Relaxed point defects in LaZnSbO (P4/nmm)

Each is one defect in a periodic cell, named by the atoms that it adds and removes. Nearby atoms may have rearranged, and its site needn't be the most stable one. Unless it was free, the lattice is the bulk crystal's, which may come from another functional.

One interstitial La atom (La13O12Sb12Zn12, charge +3), loosely relaxed in r2SCAN:
49
Lattice="-4.2273 8.4547 0 0 -4.2273 -9.6045 -8.4547 -8.4547 0" pbc="T T T"
Zn -5.232 -7.309 -9.553
Zn -7.265 -1.062 -9.559
Zn -5.251 -3.166 -9.452
La -11.653 -3.206 -8.167
Sb -9.55 -9.374 -8.066
Sb -5.389 3.069 -8.053
Sb -9.388 -5.376 -8.032
Sb -9.419 -1.012 -7.9
Sb -5.201 -1.02 -7.852
Sb -5.276 -5.274 -7.809
La -7.35 1.054 -6.003
La -7.34 -7.435 -5.86
La -7.364 -3.183 -5.881
La -3.095 -3.152 -5.936
La -3.101 1.103 -5.896
La -11.513 -3.136 -5.176
O -7.345 -5.311 -4.763
O -5.227 -3.18 -4.85
O -7.345 -1.029 -4.812
O -3.106 -1.009 -4.815
O -9.434 1.052 -4.766
O -5.263 1.072 -4.847
O -7.35 3.185 -4.846
O -9.453 -7.414 -4.726
O -3.082 3.102 -4.61
O -5.328 5.313 -4.634
O -9.341 -3.184 -4.525
O -11.554 -0.94 -4.526
La -5.206 -5.266 -3.674
La -5.234 -1.044 -3.719
La -5.353 3.111 -3.607
La -9.353 -5.386 -3.486
La -1.125 -0.986 -3.504
La -9.335 -0.917 -3.506
Sb -7.224 -3.081 -1.817
Sb -3.351 1.017 -1.787
Sb -3.167 5.151 -1.818
Sb -3.213 -3.222 -1.692
Sb -7.199 1.076 -1.741
Sb -7.331 -7.407 -1.533
Zn -9.42 -3.136 -0.302
Zn -1.406 1.048 -0.179
Zn -7.293 -4.929 -0.063
Zn -11.633 -1.466 -0.067
Zn -7.204 -1.057 -0.05
Zn -3.336 -1.081 -0.072
Zn -9.11 1.081 -0.074
Zn -3.264 3.128 -0.071
Zn -5.301 5.139 -0.126

One interstitial La atom (La13O12Sb12Zn12, charge +1, atomic moments summing to 1 μB), loosely relaxed in r2SCAN:
49
Lattice="-4.2273 8.4547 0 0 -4.2273 -9.6045 -8.4547 -8.4547 0" pbc="T T T"
Zn -7.305 -9.14 -9.596
Zn -5.201 -7.308 -9.581
Zn -5.249 -3.17 -9.478
La -11.636 -3.122 -8.103
Sb -9.605 -9.314 -8.008
Sb -9.396 -5.364 -8.008
Sb -5.341 3.066 -8.001
Sb -9.358 -0.956 -7.875
Sb -5.221 -1.013 -7.898
Sb -5.275 -5.267 -7.835
La -7.346 1.047 -5.994
La -7.352 -7.446 -5.878
La -7.391 -3.184 -5.891
La -3.086 -3.154 -5.938
La -3.112 1.111 -5.907
La -11.535 -3.18 -5.228
O -5.236 -3.185 -4.859
O -7.345 -5.321 -4.769
O -7.338 -1.034 -4.794
O -3.119 -1.013 -4.817
O -9.438 1.045 -4.769
O -5.268 1.052 -4.819
O -7.353 3.171 -4.831
O -9.457 -7.417 -4.729
O -1.136 -3.168 -4.629
O -11.564 -0.95 -4.56
O -3.1 3.057 -4.575
O -9.321 -3.199 -4.537
La -5.22 -5.282 -3.675
La -5.237 -1.059 -3.703
La -5.353 3.096 -3.584
La -9.355 -5.394 -3.483
La -1.109 -0.995 -3.519
La -9.367 -0.943 -3.517
Sb -7.231 -3.116 -1.815
Sb -3.3 0.99 -1.754
Sb -3.171 5.157 -1.829
Sb -3.192 -3.203 -1.741
Sb -7.225 1.049 -1.734
Sb -7.33 -7.436 -1.606
Zn -9.442 -3.132 -0.276
Zn -1.31 1.052 -0.154
Zn -11.609 -1.363 -0.133
Zn -9.179 1.089 -0.086
Zn -3.236 3.129 -0.079
Zn -5.288 5.21 -0.132
Zn -7.258 -1.088 -0.039
Zn -3.256 -1.103 -0.029
Zn -7.292 3.188 -0.007

One interstitial La atom (La13O12Sb12Zn12, charge +2, atomic moments summing to 0.5 μB), loosely relaxed in r2SCAN:
49
Lattice="-4.2273 8.4547 0 0 -4.2273 -9.6045 -8.4547 -8.4547 0" pbc="T T T"
Zn -5.236 -7.316 -9.557
Zn -7.303 -1.057 -9.554
Zn -5.249 -3.171 -9.475
Sb -9.557 -9.339 -8.065
La -11.634 -3.209 -8.109
Sb -9.369 -5.418 -8.03
Sb -5.361 3.05 -8.016
Sb -9.427 -0.997 -7.886
Sb -5.199 -1.027 -7.878
Sb -5.286 -5.273 -7.821
La -7.349 1.052 -6.001
La -7.353 -7.435 -5.867
La -7.386 -3.179 -5.889
La -3.083 -3.149 -5.94
La -3.103 1.109 -5.901
La -11.541 -3.139 -5.182
O -5.227 -3.178 -4.86
O -7.35 -5.31 -4.769
O -7.341 -1.026 -4.811
O -3.11 -1.006 -4.816
O -9.434 1.052 -4.77
O -5.267 1.064 -4.831
O -7.35 3.181 -4.845
O -9.457 -7.407 -4.718
O -1.141 -3.148 -4.608
O -3.101 3.09 -4.597
O -9.327 -3.178 -4.531
O -11.565 -0.932 -4.53
La -5.211 -5.268 -3.685
La -5.233 -1.046 -3.717
La -5.355 3.105 -3.591
La -9.359 -5.374 -3.487
La -1.128 -0.98 -3.498
La -9.348 -0.922 -3.508
Sb -7.202 -3.1 -1.841
Sb -3.31 1.007 -1.762
Sb -3.178 5.179 -1.839
Sb -3.209 -3.214 -1.689
Sb -7.221 1.074 -1.73
Sb -7.327 -7.399 -1.563
Zn -9.41 -3.145 -0.348
Zn -7.304 -4.955 -0.081
Zn -11.601 -1.428 -0.083
Zn -7.223 -1.083 -0.061
Zn -9.15 1.051 -0.069
Zn -1.346 1.059 -0.142
Zn -3.239 3.149 -0.095
Zn -5.287 5.156 -0.126
Zn -3.298 -1.081 -0.035

One interstitial Zn atom (La12O12Sb12Zn13, charge +2), loosely relaxed in r2SCAN:
49
Lattice="-4.2273 8.4547 0 0 -4.2273 -9.6045 -8.4547 -8.4547 0" pbc="T T T"
Zn -9.526 -7.497 -9.576
Zn -5.252 -3.148 -9.599
Zn -5.226 -7.329 -9.542
Zn -5.331 1.103 -9.469
Zn -7.342 -9.466 -9.434
Zn -7.227 -5.375 -9.357
Zn -7.407 -1.022 -9.426
Zn -11.828 -5.351 -9.307
Zn -9.487 -2.853 -9.239
Sb -9.554 -9.497 -7.896
Sb -5.247 -1.033 -7.855
Sb -9.521 -5.236 -7.757
Sb -5.166 -5.195 -7.824
Sb -5.418 3.27 -7.787
Sb -9.502 -0.845 -7.692
La -7.43 -7.311 -5.932
La -11.68 -3.138 -5.947
La -7.342 -3.135 -5.935
La -3.17 -3.118 -5.869
La -7.347 1.135 -5.908
La -3.186 1.097 -5.876
O -7.454 -9.443 -4.83
O -5.29 -7.318 -4.805
O -7.404 -5.217 -4.753
O -9.526 -3.175 -4.831
O -7.344 -1.003 -4.795
O -3.184 3.243 -4.759
O -9.524 -7.34 -4.741
O -5.286 -3.139 -4.72
O -1.058 -3.126 -4.728
O -3.173 -1.002 -4.73
O -5.287 1.088 -4.717
O -7.386 3.221 -4.705
La -9.525 -1.011 -3.857
La -5.288 -5.251 -3.603
La -9.53 -5.218 -3.626
La -5.292 -1.015 -3.572
La -1.061 -0.997 -3.601
La -5.284 3.225 -3.585
Sb -3.167 1.064 -1.719
Sb -7.368 -3.176 -1.609
Sb -3.148 -3.236 -1.632
Sb -3.218 5.364 -1.611
Sb -7.282 -7.449 -1.546
Sb -7.508 0.982 -1.54
Zn -9.541 -0.848 -0.823
Zn -3.157 -1.05 -0.045
Zn -1.078 1.067 -0.03
Zn -3.214 3.158 -0.013

One interstitial Zn atom (La12O12Sb12Zn13, charge +1, atomic moments summing to 0.5 μB), loosely relaxed in r2SCAN:
49
Lattice="-4.2273 8.4547 0 0 -4.2273 -9.6045 -8.4547 -8.4547 0" pbc="T T T"
Zn -9.526 -7.532 -9.557
Zn -5.242 -7.347 -9.562
Zn -1.091 -3.126 -9.593
Zn -3.211 -1.056 -9.556
Zn -5.244 -3.111 -9.545
Zn -5.315 1.079 -9.493
Zn -7.379 -9.469 -9.437
Zn -11.827 -5.318 -9.402
Zn -7.203 -5.324 -9.416
Zn -7.388 -1.007 -9.435
Zn -9.509 -2.868 -9.316
Sb -9.551 -9.503 -7.828
Sb -9.518 -5.241 -7.817
Sb -5.173 -5.209 -7.818
Sb -5.255 -1.019 -7.808
Sb -5.397 3.239 -7.806
Sb -9.507 -0.877 -7.71
La -7.431 -7.321 -5.934
La -11.67 -3.152 -5.949
La -7.348 -3.146 -5.937
La -3.168 -3.124 -5.863
La -7.351 1.125 -5.899
La -3.18 1.089 -5.888
O -7.463 -9.452 -4.824
O -5.293 -7.313 -4.797
O -7.401 -5.225 -4.759
O -9.524 -3.196 -4.839
O -7.334 -1.012 -4.787
O -3.186 3.23 -4.759
O -9.526 -7.343 -4.737
O -5.287 -3.152 -4.715
O -3.171 -1.003 -4.708
O -5.284 1.091 -4.705
O -7.384 3.219 -4.707
O -5.286 5.314 -4.722
La -9.526 -1.027 -3.848
La -5.291 -5.26 -3.59
La -9.524 -5.22 -3.611
La -5.299 -1.021 -3.568
La -1.053 -1.005 -3.595
La -5.29 3.218 -3.557
Sb -3.178 1.094 -1.681
Sb -7.391 -3.173 -1.604
Sb -3.152 -3.189 -1.63
Sb -3.197 5.322 -1.607
Sb -7.341 -7.385 -1.549
Sb -7.441 1.064 -1.534
Zn -9.515 -0.877 -0.926
Zn -3.169 -1.03 -0.036

O in place of one Sb atom (La12O13Sb11Zn12, charge +1), loosely relaxed in r2SCAN:
48
Lattice="-4.2273 8.4547 0 0 -4.2273 -9.6045 -8.4547 -8.4547 0" pbc="T T T"
Zn -7.405 -9.618 -9.573
Zn -5.272 -7.4 -9.558
Zn -7.403 -5.286 -9.602
Zn -3.157 -5.176 -9.587
Zn -7.394 -1.052 -9.603
Sb -5.27 -1.061 -7.951
Sb -9.531 -9.518 -7.94
Sb -9.528 -5.291 -7.94
Sb -5.282 -5.25 -7.93
Sb -9.504 -1.085 -7.925
Sb -5.252 3.176 -7.947
La -7.389 -7.416 -6.015
La -11.623 -3.173 -5.973
La -7.383 -3.178 -5.984
La -3.165 -3.155 -5.986
La -7.379 1.063 -6.029
La -3.18 1.078 -5.995
O -9.517 -7.401 -4.85
O -9.502 1.041 -4.855
O -7.382 -5.285 -4.841
O -3.167 -5.261 -4.839
O -9.528 -3.184 -4.766
O -5.286 -3.181 -4.804
O -11.623 -1.065 -4.794
O -7.385 -1.046 -4.836
O -3.18 -1.019 -4.83
O -5.298 1.068 -4.832
O -3.172 3.213 -4.774
O -5.268 5.294 -4.758
La -9.487 -5.306 -3.689
La -5.285 -5.295 -3.663
La -9.483 -1.019 -3.69
La -5.295 -1.033 -3.664
La -1.084 -1.011 -3.689
La -5.322 3.162 -3.669
Sb -7.393 -7.558 -1.723
Sb -7.481 -3.245 -1.665
Sb -3.074 -3.102 -1.676
Sb -7.402 1.059 -1.719
Sb -3.164 1.208 -1.727
O -3.174 5.269 -0.824
Zn -11.62 -1.236 -0.063
Zn -5.281 1.06 -0.06
Zn -1.053 1.053 -0.051
Zn -3.171 3.328 -0.058
Zn -9.663 -3.18 -0.029
Zn -9.511 1.043 -0.044
Zn -5.131 5.281 -0.029

O in place of one La atom (La11O13Sb12Zn12, charge -3), loosely relaxed in r2SCAN:
48
Lattice="-4.2273 8.4547 0 0 -4.2273 -9.6045 -8.4547 -8.4547 0" pbc="T T T"
Zn -9.494 -7.268 -9.575
Zn -7.429 -1.063 -9.597
Zn -3.112 -0.979 -9.601
Zn -5.211 -7.371 -9.532
Zn -7.487 -5.314 -9.505
Zn -7.3 -9.487 -9.369
Zn -9.477 -3.064 -9.434
Sb -5.302 3.437 -8.23
Sb -5.252 -0.877 -7.991
Sb -5.309 -5.178 -7.898
Sb -9.517 -9.329 -7.828
Sb -9.598 -5.185 -7.821
Sb -9.41 -0.956 -7.774
O -5.22 2.466 -6.492
La -7.35 -7.38 -5.94
La -7.363 -3.134 -5.94
La -3.167 -3.095 -5.936
La -7.238 1.123 -5.899
La -3.236 1.133 -5.871
O -9.462 -7.39 -4.819
O -7.308 -5.283 -4.83
O -3.201 -5.229 -4.793
O -5.281 -3.146 -4.797
O -7.3 -1.01 -4.806
O -3.206 -1.01 -4.789
O -9.432 1.095 -4.813
O -1.278 -3.1 -4.735
O -7.342 -9.233 -4.632
O -9.191 -3.161 -4.639
O -3.095 2.975 -4.551
O -5.286 0.978 -4.481
La -5.2 3.284 -3.796
La -5.25 -5.289 -3.681
La -9.481 -5.233 -3.709
La -9.509 -1.074 -3.736
La -0.982 -1.05 -3.73
La -5.275 -1.08 -3.554
Sb -3.213 -3.247 -1.754
Sb -3.074 5.26 -1.779
Sb -7.293 -7.346 -1.614
Sb -7.324 -3.24 -1.588
Sb -7.448 1.011 -1.63
Sb -3.069 0.977 -1.598
Zn -5.257 5.403 -0.193
Zn -11.529 -1.099 -0.054
Zn -0.966 1.55 -0.128
Zn -3.285 -1.193 0
Zn -5.265 1.143 -0.043

O in place of one La atom (La11O13Sb12Zn12, charge -5), relaxed in r2SCAN:
48
Lattice="-4.2273 8.4547 0 0 -4.2273 -9.6045 -8.4547 -8.4547 0" pbc="T T T"
Zn -7.393 -5.295 -9.566
Zn -9.498 -3.158 -9.593
Zn -5.199 -7.395 -9.547
Zn -11.697 -5.368 -9.48
Zn -7.409 -9.549 -9.434
Zn -1.05 -3.214 -9.354
Sb -5.305 -0.922 -8.064
Sb -9.557 -9.404 -7.857
Sb -5.265 -5.252 -7.919
Sb -9.5 -5.233 -7.902
Sb -9.452 -1.062 -7.873
Sb -5.294 3.069 -7.795
La -7.364 -7.417 -5.993
La -7.403 -3.152 -5.965
La -3.168 -3.018 -5.99
La -7.362 1.087 -6.009
La -3.167 1.36 -5.871
O -4.257 3.507 -5.949
O -3.207 -5.214 -4.956
O -9.388 -7.342 -4.87
O -7.285 -5.295 -4.855
O -5.3 -3.109 -4.886
O -7.358 -1.017 -4.859
O -3.264 -0.869 -4.836
O -9.456 1.058 -4.845
O -5.381 1.072 -4.774
O -7.367 -9.245 -4.641
O -9.203 -3.203 -4.607
O -1.442 -2.922 -4.613
O -2.939 2.679 -4.014
La -5.135 3.402 -3.886
La -5.222 -5.273 -3.777
La -9.555 -1.102 -3.739
La -5.281 -0.962 -3.686
La -1.049 -0.936 -3.698
La -9.364 -5.255 -3.529
Sb -3.38 -3.276 -1.908
Sb -7.438 1.011 -1.739
Sb -3.157 5.324 -1.729
Sb -7.426 -7.404 -1.578
Sb -7.314 -3.21 -1.62
Sb -3.09 0.941 -1.544
Zn -5.461 5.435 -0.29
Zn -5.307 1.082 -0.053
Zn -7.441 3.181 -0.107
Zn -3.121 3.203 -0.051
Zn -9.5 -3.108 -0.023
Zn -3.102 -1.26 -0.024

O in place of one Zn atom (La12O13Sb12Zn11, charge -2), loosely relaxed in r2SCAN:
48
Lattice="-4.2273 8.4547 0 0 -4.2273 -9.6045 -8.4547 -8.4547 0" pbc="T T T"
Zn -3.19 -5.214 -9.6
Zn -5.311 1.141 -9.559
Zn -5.279 -7.238 -9.537
Sb -9.483 -9.35 -8.083
Sb -9.478 -5.72 -8.01
Sb -5.33 -5.083 -7.959
Sb -5.247 3.313 -7.97
Sb -5.313 -0.989 -7.938
Sb -9.513 -0.863 -7.919
O -9.496 -3.863 -7.198
La -7.361 -7.405 -5.952
La -11.441 -3.147 -6.029
La -7.545 -3.135 -6.032
La -3.175 -3.129 -6.005
La -3.155 1.047 -5.984
La -7.42 1.097 -6.021
O -7.434 -5.256 -4.854
O -3.163 -5.229 -4.864
O -1.085 -3.149 -4.869
O -3.155 -1.025 -4.854
O -5.3 1.086 -4.879
O -3.102 3.187 -4.883
O -7.368 -9.477 -4.823
O -9.516 -7.426 -4.792
O -5.265 -7.351 -4.815
O -5.258 -3.143 -4.845
O -7.41 -0.98 -4.85
O -9.507 -3.117 -4.588
La -5.284 3.213 -3.762
La -5.283 -5.228 -3.706
La -1.039 -1.056 -3.686
La -5.32 -1.025 -3.725
La -9.501 -5.311 -3.644
La -9.497 -0.992 -3.601
Sb -7.23 -3.216 -1.804
Sb -3.204 1.056 -1.762
Sb -3.318 5.227 -1.798
Sb -7.252 -7.458 -1.685
Sb -3.172 -3.156 -1.678
Sb -7.518 1.055 -1.699
Zn -9.493 -3.425 -0.554
Zn -1.006 1.109 -0.183
Zn -11.521 -1.122 -0.06
Zn -7.475 -1.08 -0.108
Zn -5.365 1.179 -0.13
Zn -7.199 -5.407 -0.047
Zn -7.543 3.092 -0.007
Zn -3.239 3.142 -0.028

O in place of one Zn atom (La12O13Sb12Zn11, charge -4), relaxed in r2SCAN:
48
Lattice="-4.2273 8.4547 0 0 -4.2273 -9.6045 -8.4547 -8.4547 0" pbc="T T T"
Zn -0.988 -3.176 -9.598
Zn -7.231 -9.617 -9.489
Zn -7.53 -1.079 -9.546
Zn -3.257 -1.107 -9.493
Zn -3.179 -5.198 -9.386
Zn -5.357 1.079 -9.42
Zn -5.277 -7.333 -9.31
Sb -9.508 -9.442 -7.947
Sb -5.199 3.236 -7.853
Sb -9.495 -5.238 -7.803
Sb -5.367 -5.124 -7.844
Sb -9.478 -1.074 -7.763
Sb -5.35 -1.074 -7.813
La -7.422 -7.322 -5.974
La -3.158 -3.137 -5.955
La -7.409 1.133 -5.958
La -3.132 1.101 -5.984
La -11.599 -3.142 -5.937
La -7.421 -3.132 -5.917
O -7.461 -9.444 -4.807
O -9.54 -7.371 -4.773
O -5.301 -7.276 -4.838
O -7.416 -5.211 -4.765
O -3.154 -5.192 -4.791
O -5.267 -3.106 -4.757
O -1.079 -3.132 -4.777
O -7.353 -0.966 -4.769
O -3.154 -0.997 -4.778
O -5.271 1.097 -4.832
O -3.166 3.209 -4.781
O -9.533 -3.153 -4.709
La -5.291 3.207 -3.652
La -9.531 -5.242 -3.605
La -5.291 -5.223 -3.631
La -9.538 -0.952 -3.611
La -5.293 -0.975 -3.628
La -1.054 -0.998 -3.61
Sb -7.373 1.259 -1.769
Sb -7.461 -7.249 -1.748
Sb -7.1 -3.249 -1.606
Sb -3.172 1.045 -1.625
Sb -3.451 5.146 -1.646
Sb -3.213 -3.076 -1.543
O -9.545 -1.37 -1.464
Zn -9.5 -3.278 -0.491
Zn -7.94 -0.867 -0.355
Zn -11.146 -0.908 -0.301
Zn -5.376 1.077 -0.05

Sb in place of one O atom (La12O11Sb13Zn12, charge -1), loosely relaxed in r2SCAN:
48
Lattice="-4.2273 8.4547 0 0 -4.2273 -9.6045 -8.4547 -8.4547 0" pbc="T T T"
Zn -7.333 -9.502 -9.555
Zn -5.284 -7.375 -9.556
Zn -1.093 -3.195 -9.596
Zn -11.555 -5.605 -9.533
Zn -7.459 -5.377 -9.492
Zn -5.278 -3.131 -9.537
Zn -7.435 -0.992 -9.542
Zn -9.431 -3.17 -9.299
Sb -9.605 -9.339 -8.072
Sb -5.143 -0.835 -8.056
Sb -5.353 3.093 -8.032
Sb -5.298 -5.25 -7.854
Sb -9.535 -5.339 -7.758
Sb -9.516 -0.933 -7.807
La -7.008 -2.829 -6.345
La -12.061 -3.096 -6.231
La -3.209 -3.099 -5.994
La -7.346 1.119 -6
La -7.448 -7.351 -5.869
La -3.195 1.158 -5.866
O -3.653 3.241 -5.098
Sb -9.46 -3.602 -5.013
O -3.158 -5.227 -4.855
O -5.267 -3.134 -4.854
O -7.276 -0.964 -4.886
O -7.504 -9.408 -4.833
O -1.213 -3.074 -4.82
O -3.209 -1.01 -4.789
O -9.401 1.048 -4.829
O -5.333 1.049 -4.733
O -9.576 -7.393 -4.62
O -7.263 -5.696 -4.34
La -9.468 -0.903 -3.669
La -5.324 3.196 -3.652
La -5.216 -5.295 -3.607
La -1.092 -1.064 -3.603
La -5.298 -1.015 -3.615
La -9.181 -5.712 -3.024
Sb -3.061 5.21 -2.068
Sb -7.278 -3.171 -1.724
Sb -3.222 -3.202 -1.73
Sb -3.246 0.978 -1.672
Sb -7.434 1.009 -1.555
Sb -7.231 -7.625 -1.408
Zn -5.14 5.334 -0.351
Zn -9.522 -2.991 -0.237
Zn -3.147 3.262 -0.243
Zn -3.252 -1.129 -0.005

Sb in place of one La atom (La11O12Sb13Zn12, charge -2), loosely relaxed in r2SCAN:
48
Lattice="-4.2273 8.4547 0 0 -4.2273 -9.6045 -8.4547 -8.4547 0" pbc="T T T"
Zn -7.388 -9.523 -9.566
Zn -11.611 -5.331 -9.598
Zn -9.482 -3.14 -9.561
Zn -3.126 -1.023 -9.602
Zn -5.285 -7.447 -9.55
Zn -3.183 -5.31 -9.49
Zn -1.008 -3.144 -9.533
Zn -7.504 -1.072 -9.502
Sb -5.396 -5.258 -7.963
Sb -5.295 -1.036 -7.96
Sb -9.505 -9.447 -7.902
Sb -9.51 -5.268 -7.949
Sb -5.246 3.195 -7.863
Sb -9.594 -1.087 -7.787
La -7.428 -7.383 -5.978
Sb -11.257 -3.467 -5.981
La -7.43 -3.188 -5.97
La -3.185 -3.144 -6.004
La -7.401 1.055 -6.013
La -3.162 1.08 -6.002
O -3.198 -5.303 -4.885
O -5.29 -3.172 -4.863
O -3.231 -0.974 -4.868
O -9.564 -7.361 -4.811
O -5.249 -7.379 -4.839
O -7.412 -5.278 -4.81
O -7.397 -1.048 -4.831
O -5.308 1.075 -4.824
O -3.115 3.187 -4.803
O -9.524 -3.215 -4.735
O -7.394 -9.155 -4.56
O -1.467 -3.16 -4.549
La -5.254 -5.295 -3.694
La -1.041 -1.079 -3.696
La -5.288 -1.032 -3.693
La -5.32 3.243 -3.702
La -9.487 -5.34 -3.572
La -9.566 -1.003 -3.639
Sb -7.225 -3.321 -1.84
Sb -7.414 1.045 -1.698
Sb -3.125 1.012 -1.661
Sb -3.116 5.269 -1.735
Sb -7.381 -7.397 -1.645
Sb -3.19 -3.189 -1.635
Zn -7.483 -1.239 -0.159
Zn -9.34 -3.156 -0.137
Zn -5.291 1.069 -0.064
Zn -5.232 5.324 -0.051

Sb in place of one La atom (La11O12Sb13Zn12, charge -4), loosely relaxed in r2SCAN:
48
Lattice="-4.2273 8.4547 0 0 -4.2273 -9.6045 -8.4547 -8.4547 0" pbc="T T T"
Zn -5.249 -3.124 -9.602
Zn -5.174 -7.417 -9.424
Zn -3.082 -5.389 -9.429
Zn -7.4 -9.557 -9.312
Zn -1.005 -3.187 -9.341
Sb -9.357 -5.426 -8.478
Sb -5.364 -0.986 -7.97
Sb -9.622 -9.445 -7.856
Sb -5.114 3.093 -7.876
Sb -5.3 -5.211 -7.845
Sb -9.451 -1.154 -7.84
Sb -10.671 -4.055 -6.48
La -3.237 -3.099 -5.997
La -7.454 1.078 -6.004
La -7.419 -7.403 -5.943
La -3.202 1.183 -5.895
La -7.55 -3.102 -5.807
O -9.51 -7.397 -4.854
O -3.28 -5.241 -4.921
O -5.422 1.066 -4.864
O -5.294 -7.348 -4.81
O -7.39 -5.299 -4.813
O -5.346 -3.105 -4.797
O -1.378 -3.13 -4.759
O -3.271 -0.963 -4.834
O -7.412 -0.93 -4.766
O -7.375 -9.246 -4.613
O -3.302 2.695 -4.197
O -9.093 -3.037 -4.133
La -1.049 -1.076 -3.765
La -5.336 -5.239 -3.697
La -5.329 -0.963 -3.676
La -5.396 3.27 -3.719
La -9.594 -5.251 -3.636
La -9.587 -0.959 -3.526
Sb -3.367 5.207 -1.863
Sb -3.311 -3.089 -1.815
Sb -7.305 1.218 -1.795
Sb -7.524 -7.271 -1.661
Sb -7.271 -3.251 -1.557
Sb -3.071 0.925 -1.532
Zn -9.653 -3.452 -0.322
Zn -11.696 -1.127 -0.244
Zn -7.083 -0.941 -0.232
Zn -9.483 1.156 -0.247
Zn -7.468 3.325 -0.052
Zn -5.429 5.349 -0.116
Zn -3.223 3.176 -0.042

Sb in place of one La atom (La11O12Sb13Zn12, charge -6), relaxed in r2SCAN:
48
Lattice="-4.2273 8.4547 0 0 -4.2273 -9.6045 -8.4547 -8.4547 0" pbc="T T T"
Zn -3.076 -5.465 -9.574
Zn -5.067 -7.589 -9.524
Zn -1.061 -3.182 -9.478
Zn -7.494 -0.862 -9.532
Zn -7.344 -9.384 -9.417
Zn -9.623 -3.234 -9.366
Sb -5.182 -1.042 -8.073
Sb -9.449 -5.57 -8.047
Sb -5.259 -5.343 -7.947
Sb -5.171 3.12 -7.873
Sb -9.364 -9.639 -7.687
Sb -9.592 -1.237 -7.636
Sb -11.721 -3.016 -6.392
La -7.37 -7.375 -5.955
La -3.223 -3.203 -6.006
La -7.401 1.031 -6.045
La -3.16 1.137 -5.958
La -7.454 -3.215 -5.899
O -3.28 -0.985 -4.954
O -9.531 -7.324 -4.861
O -3.221 -5.348 -4.89
O -5.328 -3.176 -4.879
O -7.35 -5.328 -4.793
O -7.349 -1.029 -4.838
O -5.354 1.045 -4.831
O -9.424 1.098 -4.826
O -1.481 -3.23 -4.63
O -3.203 2.874 -4.468
O -7.344 -8.978 -4.405
O -9.151 -3.215 -4.423
La -1.032 -1.096 -3.871
La -5.262 -5.3 -3.665
La -9.549 -1.057 -3.658
La -5.28 -1.018 -3.711
La -5.322 3.217 -3.672
La -9.593 -5.27 -3.566
Sb -3.245 -3.075 -1.991
Sb -3.389 5.526 -1.914
Sb -7.227 -3.187 -1.662
Sb -7.396 -7.222 -1.571
Sb -3.122 0.96 -1.642
Sb -7.495 1.155 -1.603
Zn -9.614 -3.399 -0.322
Zn -2.905 3.298 -0.165
Zn -5.44 5.311 -0.193
Zn -7.345 -1.07 -0.061
Zn -5.277 1.02 -0.061
Zn -11.61 -1.031 -0.027

Sb in place of one La atom (La11O12Sb13Zn12, charge -1, atomic moments summing to 0.5 μB), loosely relaxed in r2SCAN:
48
Lattice="-4.2273 8.4547 0 0 -4.2273 -9.6045 -8.4547 -8.4547 0" pbc="T T T"
Zn -5.265 -7.436 -9.56
Zn -3.159 -5.284 -9.555
Zn -9.503 -3.162 -9.602
Zn -7.458 -1.043 -9.56
Zn -3.136 -1.02 -9.602
Zn -7.398 -9.507 -9.535
Zn -1.059 -3.154 -9.539
Sb -9.475 -5.316 -7.971
Sb -9.516 -9.5 -7.874
Sb -5.318 -5.269 -7.93
Sb -5.291 -1.056 -7.947
Sb -5.254 3.161 -7.891
Sb -9.545 -1.086 -7.837
La -7.407 -7.401 -5.968
La -7.378 -3.184 -5.978
La -3.173 -3.166 -5.98
La -3.167 1.042 -6.003
La -7.397 1.052 -5.971
Sb -11.285 -3.48 -5.946
O -9.558 -7.362 -4.815
O -5.264 -7.377 -4.811
O -7.407 -5.264 -4.806
O -3.202 -5.297 -4.839
O -9.562 -3.236 -4.819
O -5.303 -3.174 -4.829
O -7.405 -1.062 -4.823
O -3.219 -0.997 -4.848
O -5.289 1.075 -4.818
O -3.11 3.23 -4.85
O -7.386 -9.233 -4.62
O -1.364 -3.183 -4.619
La -5.277 -5.277 -3.664
La -1.045 -1.082 -3.694
La -9.566 -0.998 -3.657
La -5.297 -1.025 -3.683
La -5.338 3.233 -3.677
La -9.468 -5.349 -3.576
Sb -7.415 -7.37 -1.65
Sb -7.326 -3.23 -1.749
Sb -3.203 -3.154 -1.685
Sb -7.41 1.075 -1.704
Sb -3.143 1.056 -1.689
Sb -3.15 5.282 -1.742
Zn -9.448 -3.22 -0.068
Zn -7.385 -1.112 -0.077
Zn -5.284 1.057 -0.052
Zn -5.27 5.299 -0.052
Zn -11.622 -1.075 0.001

Sb in place of one La atom (La11O12Sb13Zn12, charge -5, atomic moments summing to 0.5 μB), loosely relaxed in r2SCAN:
48
Lattice="-4.2273 8.4547 0 0 -4.2273 -9.6045 -8.4547 -8.4547 0" pbc="T T T"
Zn -3.187 -5.194 -9.577
Zn -7.514 -1.096 -9.549
Zn -7.286 -9.418 -9.422
Zn -5.256 -7.466 -9.345
Zn -10.678 -3.333 -8.314
Sb -9.33 -5.574 -8.094
Sb -5.156 -1.075 -8.119
Sb -5.2 2.881 -8.135
Sb -9.533 -9.592 -8
Sb -5.284 -5.218 -7.892
Sb -9.407 -1.104 -7.69
Sb -3.893 4.98 -6.362
La -7.329 -7.412 -5.961
La -7.324 1.097 -6.043
La -3.083 1.2 -5.96
La -7.343 -3.173 -5.946
La -3.061 -3.077 -5.946
O -9.413 -7.348 -4.852
O -3.145 -5.27 -4.942
O -5.23 -3.116 -4.857
O -7.272 -0.995 -4.867
O -3.211 -0.886 -4.89
O -5.286 1.103 -4.9
O -7.274 -5.307 -4.821
O -9.398 1.107 -4.848
O -9.122 -3.183 -4.574
O -7.334 -9.165 -4.547
O -3.057 2.786 -4.342
O -1.663 -3.038 -4.18
La -5.193 -5.265 -3.708
La -9.482 -1.046 -3.72
La -5.239 -0.94 -3.704
La -5.208 3.268 -3.703
La -9.427 -5.244 -3.591
La -1.004 -0.951 -3.64
Sb -3.197 5.402 -2.043
Sb -3.165 1.061 -1.755
Sb -7.2 -3.183 -1.671
Sb -3.397 -3.131 -1.658
Sb -7.456 1.144 -1.743
Sb -7.264 -7.302 -1.496
Zn -9.562 -3.358 -0.351
Zn -5.309 5.082 -0.416
Zn -3.052 3.331 -0.295
Zn -7.346 -0.957 -0.16
Zn -11.498 -1.204 -0.145
Zn -5.307 1.02 -0.136
Zn -1.102 0.944 -0.045
